Relaxed surfaces of Zn3WO6 (R-3)

Miller indices refer to the conventional cell with roughly a = 8.7 Å, c = 10.2 Å. A slab's termination, or an adsorbate's site, needn't be the most stable one. Unless it was free, the lattice is the bulk crystal's, which may come from another functional.

A (11-20) slab (36 O, 6 W and 18 Zn atoms), relaxed in r2SCAN+rVV10 with the first 22 atoms held:
60
Lattice="6.0233 0 0 -0.37 8.3783 0 0 0 27.7508" pbc="T T F"
Zn 1.257 5.788 11.694
Zn 4.212 6.78 11.733
O 5.243 3.205 12.338
O 2.17 7.422 12.285
Zn 3.205 3.395 12.524
Zn 0.313 1.281 13.045
O 2.52 1.606 12.956
O 5.401 5.87 13.058
O 4.804 0.065 13.205
O 1.584 4.381 13.156
W 3.012 0 13.875
W -0.185 4.189 13.875
O 0.849 8.313 14.546
O 4.069 3.997 14.595
O 0.252 2.508 14.693
Zn 5.34 7.097 14.705
O 3.133 6.772 14.795
Zn 2.448 4.984 15.227
O 0.41 5.173 15.412
O 3.484 0.956 15.466
Zn 1.442 1.599 16.018
Zn 4.397 2.591 16.057
O 2.452 3.248 7.898
Zn 1.238 1.96 8.019
O 4.737 7.55 7.996
O 2.085 5.779 8.51
Zn 2.849 7.48 8.525
O 1.618 0.159 8.616
O 4.59 4.675 8.711
O 5.539 1.775 8.782
Zn 0.244 5.456 8.923
W 2.98 4.245 9.365
W 5.466 8.371 9.44
O 1.041 4.176 10.221
O 3.763 8.307 10.306
O 3.348 2.711 10.431
O 0.001 6.836 10.394
Zn 5.688 2.844 10.488
Zn 2.557 0.944 10.97
O 0.588 1.05 11.045
O 3.255 5.245 11.029
O 2.398 3.134 16.721
O 5.065 7.328 16.706
Zn 3.096 7.435 16.781
Zn -0.034 5.534 17.263
O 2.305 5.667 17.32
O 1.89 0.071 17.445
O 5.653 1.542 17.357
O 4.613 4.202 17.53
W 0.187 0.008 18.311
W 2.673 4.133 18.386
Zn 5.41 2.922 18.828
O 1.063 3.703 19.04
O 0.115 6.603 18.969
O 4.035 8.219 19.135
Zn 2.805 0.898 19.226
O 3.568 2.599 19.241
Zn 4.415 6.418 19.732
O 0.916 0.828 19.755
O 3.202 5.13 19.853

A (12-32) slab (60 O, 10 W and 30 Zn atoms), relaxed in r2SCAN+rVV10 with the first 32 atoms held:
100
Lattice="8.3864 0 0 -0.2658 10.5357 0 0 0 26.7252" pbc="T T F"
O 6.898 5.248 11.247
O 7.053 0.007 11.38
O 3.548 2.9 11.494
O 3.543 8.119 11.507
Zn 4.928 6.404 11.67
Zn 2.984 0.693 11.946
Zn 0.146 9.506 12.309
Zn 6.589 3.795 12.585
O 7.974 2.08 12.748
O 7.968 7.298 12.762
O 4.463 10.191 12.876
O 4.619 4.95 13.009
O 1.963 4.203 13.193
O 1.902 9.587 13.182
Zn 6.321 0.703 13.346
W 3.662 3.324 13.363
Zn 1.002 5.946 13.379
W 3.529 8.592 13.363
O 5.36 2.446 13.532
O 5.155 7.597 13.543
O 2.705 1.698 13.717
O 2.594 6.993 13.849
O 7.736 4.569 13.977
O 7.476 9.886 13.964
Zn 0.735 2.854 14.14
Zn 6.912 7.679 14.416
Zn 4.339 5.956 14.779
Zn 2.395 0.245 15.055
O 3.775 3.749 15.231
O 3.515 9.066 15.218
O 0.27 6.642 15.345
O 0.425 1.401 15.478
O 4.627 0.391 7.233
O 0.325 3.642 7.453
O 2.659 5.689 7.464
O 7.454 9.148 7.749
O 5.329 6.273 7.778
Zn 0.823 5.375 7.925
Zn 6.49 0.012 7.989
O 2.016 0.601 8.281
Zn 7.124 3.231 8.298
Zn 1.509 2.454 8.395
O 5.329 3.681 8.362
W 4.082 5.158 8.425
Zn 6.395 7.715 8.388
O 2.422 8.66 8.608
W 3.391 10.249 8.574
Zn 0.506 9.531 8.893
O 7.461 1.35 8.979
O 2.977 3.586 9.034
O 8.09 6.469 9.004
O 4.952 9.195 9.032
Zn 4.646 2.569 9.921
O 3.997 0.628 10.146
O 3.874 5.869 10.067
O 0.573 3.075 10.247
Zn 2.262 7.516 10.233
O 0.464 8.487 10.591
O 6.236 7.627 10.66
W 7.957 1.641 10.888
O 6.317 2.638 10.917
Zn 2.073 4.138 10.856
W 7.876 6.713 10.889
Zn 5.325 9.381 10.956
O 1.17 0.641 11.107
O 1.286 5.931 11.088
O 6.037 0.717 15.637
O 6.153 6.008 15.618
O 1.006 4.011 15.808
W 7.753 5.007 15.837
Zn 1.732 7.804 15.77
W 7.568 10.472 15.836
Zn 5.25 2.511 15.869
O 6.593 8.697 16.134
O 0.821 9.557 16.065
O 6.75 3.574 16.479
Zn 4.795 9.669 16.492
O 3.326 6.021 16.579
O 3.449 0.779 16.658
Zn 2.677 4.079 16.804
O 7.619 0.18 17.722
O 4.346 3.063 17.691
O 8.249 5.299 17.746
O 2.106 7.99 17.693
Zn 6.551 7.653 17.832
O 4.636 8.525 18.117
W 3.666 6.935 18.151
W 3.241 1.491 18.3
Zn 5.814 4.195 18.33
Zn 0.662 9.469 18.338
O 1.994 2.967 18.363
Zn 0.199 3.418 18.427
O 5.308 6.048 18.444
Zn 0.834 6.637 18.736
Zn 6.5 1.274 18.8
O 1.995 0.376 18.947
O 7.99 8.036 18.976
O 4.664 0.96 19.261
O 6.999 3.007 19.272
O 2.696 6.258 19.492

A (01-12) slab (36 O, 6 W and 18 Zn atoms), relaxed in r2SCAN+rVV10 with the first 20 atoms held:
60
Lattice="6.0233 0 0 0 8.6481 0 0 0 26.4798" pbc="T T F"
O 2.763 3.404 11.634
Zn 3.841 6.467 11.641
O 5.72 7.83 11.559
Zn 4.97 3.494 11.959
O 4.688 1.537 12.256
O 1.8 5.915 12.284
Zn 2.65 1.351 12.445
O 3.514 7.929 13.048
W 5.283 0 13.24
O 0.479 3.653 13.175
W 2.272 4.324 13.24
O 4.064 4.995 13.305
O 1.029 0.719 13.432
Zn 1.893 7.297 14.034
O 2.744 2.733 14.196
O 5.878 7.111 14.224
Zn 5.597 5.154 14.521
Zn 0.702 2.181 14.838
O 1.78 5.244 14.846
O 4.846 0.818 14.921
O 5.506 3.058 7.471
O 2.91 7.566 7.522
Zn 3.895 2.091 7.868
O 4.746 5.702 7.942
O 2.051 1.481 7.951
Zn 4.837 7.597 8.071
Zn 2.874 5.63 8.56
W 5.473 4.225 8.845
O 1.106 4.967 8.809
O 0.529 7.88 8.848
W 2.197 8.573 8.911
O 3.518 3.693 9.033
O 4.262 0.556 9.057
Zn 1.988 2.873 9.941
O 6.023 2.819 10.133
O 2.756 6.997 10.056
Zn 5.621 0.893 10.4
O 1.959 0.883 10.582
O 5.133 5.19 10.675
Zn 0.76 6.367 10.732
Zn 3.783 2.281 15.748
O 5.434 3.458 15.805
O 2.584 7.765 15.898
Zn 4.945 7.755 16.079
O 4.544 5.829 16.347
O 1.787 1.651 16.423
Zn 2.555 5.775 16.539
O 1.025 4.955 17.446
O 0.282 8.093 17.422
W 2.346 0.075 17.569
O 4.014 0.768 17.632
W 5.093 4.423 17.635
O 3.437 3.681 17.671
Zn 1.669 3.018 17.92
Zn 5.729 1.051 18.408
O 5.821 2.946 18.538
O 2.492 7.167 18.528
Zn 0.648 6.557 18.611
O 1.634 1.082 18.957
O 5.061 5.591 19.009

A (21-34) slab (72 O, 12 W and 36 Zn atoms), relaxed in r2SCAN+rVV10 with the first 46 atoms held:
120
Lattice="6.0233 0 0 0.37 19.2186 0 0 0 26.9262" pbc="T T F"
Zn 5.34 0.051 11.006
Zn 1.257 3.332 11.14
O 1.769 16.13 11.122
Zn 4.212 2.864 12.016
O 4.069 9.285 12.034
Zn 0.128 6.145 12.151
O 1.219 18.882 12.169
O 5.243 11.661 12.305
O 2.17 2.087 12.353
Zn 3.205 11.411 12.395
W 2.642 0.239 12.521
O 6.09 4.127 12.536
O 2.335 6.084 12.482
W 5.838 9.848 12.521
O 5.586 15.569 12.505
Zn 2.448 8.286 12.646
O 3.318 13.612 12.559
O 0.41 8.036 12.736
O 3.484 17.609 12.688
O 4.434 0.814 12.872
Zn 5.525 13.552 12.891
O 1.584 10.412 13.007
Zn 1.442 16.832 13.025
O 3.884 3.567 13.92
Zn 4.397 16.365 13.901
Zn 5.967 0.427 14.036
O 1.034 13.165 14.054
O 5.058 5.943 14.19
O 2.355 15.588 14.238
Zn 3.02 5.693 14.28
O 2.15 0.367 14.367
W 5.653 4.131 14.406
O 3.133 7.895 14.444
O 5.401 9.852 14.39
W 2.827 13.74 14.406
O 6.276 17.628 14.422
Zn 2.263 2.568 14.532
O 0.225 2.318 14.621
O 3.299 11.892 14.573
Zn 5.34 7.834 14.776
O 4.619 14.315 14.757
O 1.399 4.694 14.892
Zn 1.257 11.115 14.91
Zn 4.212 10.647 15.786
O 4.069 17.068 15.805
Zn 6.152 13.928 15.921
O 0.364 1.011 7.639
O 5.785 3.979 8.05
O 2.096 12.994 7.971
O 3.867 2.011 8.202
Zn 1.284 17.008 8.335
O 1.595 10.464 8.466
O 4.799 12.486 8.502
Zn 0.329 13.641 8.47
W 5.678 2.283 8.608
O 6.274 15.579 8.616
O 2.666 18.061 8.609
O 5.696 7.657 8.739
Zn 2.96 3.68 8.764
O 3.458 5.508 8.813
O 4.074 10.101 8.84
W 3.02 11.668 8.818
Zn 2.448 0.748 8.879
Zn 5.574 5.788 8.908
Zn 1.211 8.61 9.201
Zn 5.849 10.945 9.154
O 1.541 2.506 9.372
Zn 4.423 8.471 9.954
O 2.56 7.766 10.212
O 4.092 15.11 10.201
O 1.057 5.412 10.265
O 5.497 17.452 10.329
Zn 3.183 17.329 10.392
O 5.37 1.93 10.456
O 2.734 12.05 10.522
W 2.884 5.912 10.629
O 0.54 13.906 10.551
W 5.753 15.639 10.606
O 3.167 0.144 10.685
O 0.28 9.781 10.676
O 3.278 4.036 10.871
Zn 2.466 14.246 10.973
O 4.586 6.46 11.089
O 0.882 7.519 15.837
Zn 3.373 18.952 15.953
O 2.191 9.943 16.055
O 2.301 13.835 16.241
O 5.188 4.198 16.251
W 2.584 8.067 16.297
W 6.109 17.559 16.32
O 4.928 0.073 16.376
O 2.734 1.929 16.404
O 6.122 12.049 16.47
Zn 2.655 15.869 16.534
O 0.341 15.746 16.597
O 2.908 6.213 16.714
O 4.411 8.567 16.662
O 1.747 18.088 16.725
Zn 1.045 5.508 16.972
O 3.928 11.473 17.555
Zn 4.257 5.369 17.725
Zn 5.643 3.034 17.773
Zn 5.918 8.191 18.018
Zn 3.02 13.231 18.047
W 2.448 2.311 18.108
O 1.394 3.878 18.086
O 2.01 8.471 18.113
O 5.795 6.322 18.187
Zn 2.508 10.299 18.162
W 5.813 11.696 18.318
O 3.172 15.136 18.317
O 5.588 17.619 18.31
O 0.67 1.493 18.424
Zn 5.139 0.338 18.456
O 3.873 3.515 18.46
Zn 4.554 16.19 18.591
O 1.601 11.968 18.724
O 5.707 10 18.876
O 3.372 0.985 18.955
O 5.104 12.968 19.287

A (11-20) slab (60 O, 10 W and 30 Zn atoms), relaxed in r2SCAN+rVV10 with the first 38 atoms held:
100
Lattice="6.0233 0 0 -0.37 8.3783 0 0 0 36.399" pbc="T T F"
O 0.849 8.313 14.546
O 4.069 3.997 14.595
O 0.252 2.508 14.693
Zn 5.34 7.097 14.705
O 3.133 6.772 14.795
Zn 2.448 4.984 15.227
O 0.41 5.173 15.412
O 3.484 0.956 15.466
Zn 1.442 1.599 16.018
Zn 4.397 2.591 16.057
O 2.355 3.233 16.609
O 5.058 7.394 16.663
Zn 3.02 7.584 16.848
O 2.335 5.795 17.28
O 5.586 1.681 17.382
Zn 0.128 5.47 17.369
O 1.769 0.192 17.48
O 4.619 4.254 17.529
W 0 0 18.199
W 2.827 4.189 18.199
O 1.034 4.124 18.87
O 3.884 8.186 18.919
Zn 5.525 2.908 19.029
O 0.067 6.698 19.017
O 3.318 2.583 19.119
Zn 2.633 0.794 19.551
O 0.595 0.984 19.736
O 3.299 5.145 19.79
Zn 1.257 5.788 20.342
Zn 4.212 6.78 20.381
O 2.17 7.422 20.933
O 5.243 3.205 20.987
Zn 3.205 3.395 21.172
O 2.52 1.606 21.604
Zn 0.313 1.281 21.694
O 5.401 5.87 21.706
O 1.584 4.381 21.804
O 4.804 0.065 21.853
O 2.445 3.241 7.819
Zn 1.225 1.96 8.029
O 4.731 7.546 8.02
O 2.089 5.774 8.47
Zn 2.84 7.486 8.528
O 4.599 4.666 8.633
O 1.63 0.176 8.65
O 5.542 1.755 8.805
Zn 0.245 5.449 8.888
W 2.992 4.228 9.274
W 5.459 8.349 9.477
O 1.046 4.142 10.16
O 3.352 2.708 10.35
O 3.765 8.281 10.35
O 0.043 6.815 10.373
Zn 5.692 2.832 10.52
Zn 2.559 0.957 10.965
O 3.268 5.232 10.975
O 0.584 1.04 11.069
Zn 1.32 5.715 11.606
Zn 4.163 6.766 11.795
O 2.128 7.37 12.344
O 5.185 3.217 12.354
Zn 3.181 3.456 12.4
O 2.573 1.611 12.911
Zn 0.291 1.256 13.048
O 1.575 4.354 13.131
O 5.391 5.857 13.054
O 4.806 0.026 13.2
W 5.826 4.195 13.884
W 2.628 8.367 13.87
W 3.025 0.011 22.529
W -0.173 4.184 22.515
O 0.847 8.353 23.199
O 0.262 2.522 23.345
O 4.079 4.024 23.268
Zn 5.362 7.122 23.351
O 3.081 6.767 23.488
Zn 2.473 4.922 23.998
O 0.468 5.161 24.045
O 3.526 1.009 24.055
Zn 1.49 1.612 24.604
Zn 4.333 2.664 24.793
O 5.069 7.338 25.33
O 2.385 3.147 25.424
Zn 3.094 7.421 25.434
Zn -0.039 5.547 25.879
O 1.888 0.097 26.049
O 5.611 1.563 26.026
O 2.301 5.671 26.049
O 4.607 4.236 26.239
W 0.195 0.029 26.922
W 2.661 4.15 27.125
Zn 5.409 2.929 27.511
O 0.111 6.624 27.594
O 4.023 8.202 27.749
O 1.055 3.712 27.766
Zn 2.813 0.892 27.871
O 3.564 2.604 27.929
O 0.923 0.832 28.379
Zn 4.429 6.418 28.37
O 3.209 5.137 28.58

A (12-32) slab (96 O, 16 W and 48 Zn atoms), relaxed in r2SCAN+rVV10 with the first 56 atoms held:
160
Lattice="8.3864 0 0 -0.2658 10.5357 0 0 0 34.1343" pbc="T T F"
O 5.36 2.446 13.532
O 5.155 7.597 13.543
O 2.705 1.698 13.717
O 2.594 6.993 13.849
O 7.736 4.569 13.977
O 7.476 9.886 13.964
Zn 0.735 2.854 14.14
Zn 6.912 7.679 14.416
Zn 4.339 5.956 14.779
Zn 2.395 0.245 15.055
O 3.775 3.749 15.231
O 3.515 9.066 15.218
O 0.27 6.642 15.345
O 0.425 1.401 15.478
O 6.156 0.653 15.663
O 6.096 6.038 15.652
Zn 5.195 2.397 15.849
W 7.722 5.043 15.832
Zn 1.862 7.689 15.816
W 7.589 10.311 15.832
O 0.962 4.048 16.013
O 0.901 9.432 16.002
O 6.632 8.685 16.186
O 6.787 3.444 16.319
O 3.543 1.02 16.447
O 3.282 6.337 16.433
Zn 4.662 9.841 16.61
Zn 2.718 4.129 16.885
Zn 0.146 2.407 17.249
Zn 6.323 7.231 17.524
O 7.968 0.199 17.701
O 7.708 5.517 17.688
O 4.463 3.093 17.815
O 4.353 8.387 17.948
O 1.902 2.488 18.121
O 1.697 7.64 18.133
W 3.529 1.493 18.302
Zn 6.056 4.14 18.286
W 3.396 6.761 18.302
Zn 0.736 9.383 18.318
O 5.155 0.499 18.483
O 5.094 5.883 18.471
O 2.439 5.135 18.656
O 2.328 10.43 18.789
O 7.476 2.788 18.903
O 7.47 8.006 18.916
Zn 0.469 6.291 19.079
Zn 6.912 0.58 19.355
Zn 4.073 9.393 19.719
Zn 2.13 3.682 19.994
O 3.515 1.967 20.157
O 3.509 7.186 20.171
O 0.004 10.079 20.285
O 0.16 4.838 20.418
O 5.891 4.09 20.602
O 5.83 9.475 20.591
O 4.657 0.373 7.216
O 0.343 3.534 7.396
O 2.668 5.609 7.474
O 5.333 6.207 7.662
O 7.469 9.05 7.66
Zn 0.842 5.272 7.875
Zn 6.243 10.447 7.923
O 2.019 0.508 8.203
Zn 7.129 3.145 8.215
Zn 1.543 2.366 8.338
Zn 6.405 7.626 8.325
O 5.354 3.621 8.361
W 4.131 5.102 8.395
W 3.412 10.208 8.542
O 2.48 8.594 8.564
Zn 0.553 9.37 8.774
O 7.434 1.266 8.931
O 8.052 6.336 8.915
O 2.994 3.499 9.021
O 4.985 9.138 8.979
Zn 4.58 2.529 9.947
O 3.994 5.802 10.03
O 3.954 0.576 10.12
O 0.547 2.964 10.192
Zn 2.362 7.492 10.24
O 0.523 8.363 10.482
O 6.28 7.461 10.597
W 7.914 1.543 10.808
Zn 2.044 4.072 10.776
W 7.929 6.583 10.803
O 6.252 2.476 10.91
Zn 5.31 9.255 10.912
O 1.11 0.536 11.049
O 1.384 5.876 10.96
O 7.153 5.058 11.288
O 6.791 10.377 11.345
O 3.43 2.862 11.546
O 3.681 8.097 11.488
Zn 4.931 6.449 11.729
Zn 2.849 0.756 11.906
Zn 0.092 9.368 12.188
Zn 6.648 3.678 12.578
O 7.985 2.058 12.684
O 8.051 7.249 12.666
O 4.417 10.209 12.839
O 4.599 4.948 12.926
O 1.889 9.527 13.1
Zn 6.336 0.686 13.257
O 1.96 4.205 13.263
W 3.666 3.341 13.382
Zn 1.009 5.94 13.375
W 3.507 8.638 13.39
W 7.478 8.434 20.744
Zn 1.855 0.596 20.759
W 7.584 3.196 20.753
O 0.904 2.331 20.871
Zn 4.915 5.85 20.877
O 0.709 7.545 21.034
O 6.651 1.588 21.209
O 6.568 6.863 21.296
O 3.266 4.478 21.45
O 2.934 9.823 21.469
Zn 4.603 2.858 21.556
Zn 2.506 7.704 21.946
Zn 0.016 5.78 22.228
Zn 6.32 0.087 22.405
O 7.82 3.674 22.589
O 7.304 8.975 22.646
O 4.097 1.478 22.846
O 4.194 6.695 22.789
O 1.754 6.001 23.085
O 1.48 0.66 23.174
O 4.999 4.06 23.224
Zn 5.675 7.817 23.223
W 3.337 4.994 23.326
W 3.056 10.489 23.331
Zn 0.821 2.465 23.359
O 4.705 9.611 23.537
O 2.075 8.709 23.652
O 2.317 3.572 23.942
Zn 0.236 9.58 23.894
O 7.297 5.96 24.015
O 7.257 0.735 24.104
Zn 6.67 4.008 24.187
O 8.256 3.037 25.113
O 3.199 0.2 25.22
O 3.817 5.27 25.204
O 6 7.934 25.155
Zn 2.046 7.702 25.361
W 7.573 6.864 25.592
O 0.118 8.478 25.571
W 7.12 1.434 25.739
O 5.897 2.916 25.773
Zn 1.322 4.17 25.797
Zn 4.58 9.446 25.809
Zn 4.121 3.392 25.919
O 0.845 6.028 25.932
Zn 4.742 6.625 26.212
Zn 2.022 1.264 26.259
O 5.918 0.329 26.473
O 3.516 8.022 26.475
O 0.196 0.928 26.66
O 2.521 3.002 26.739
O 6.594 6.163 26.918
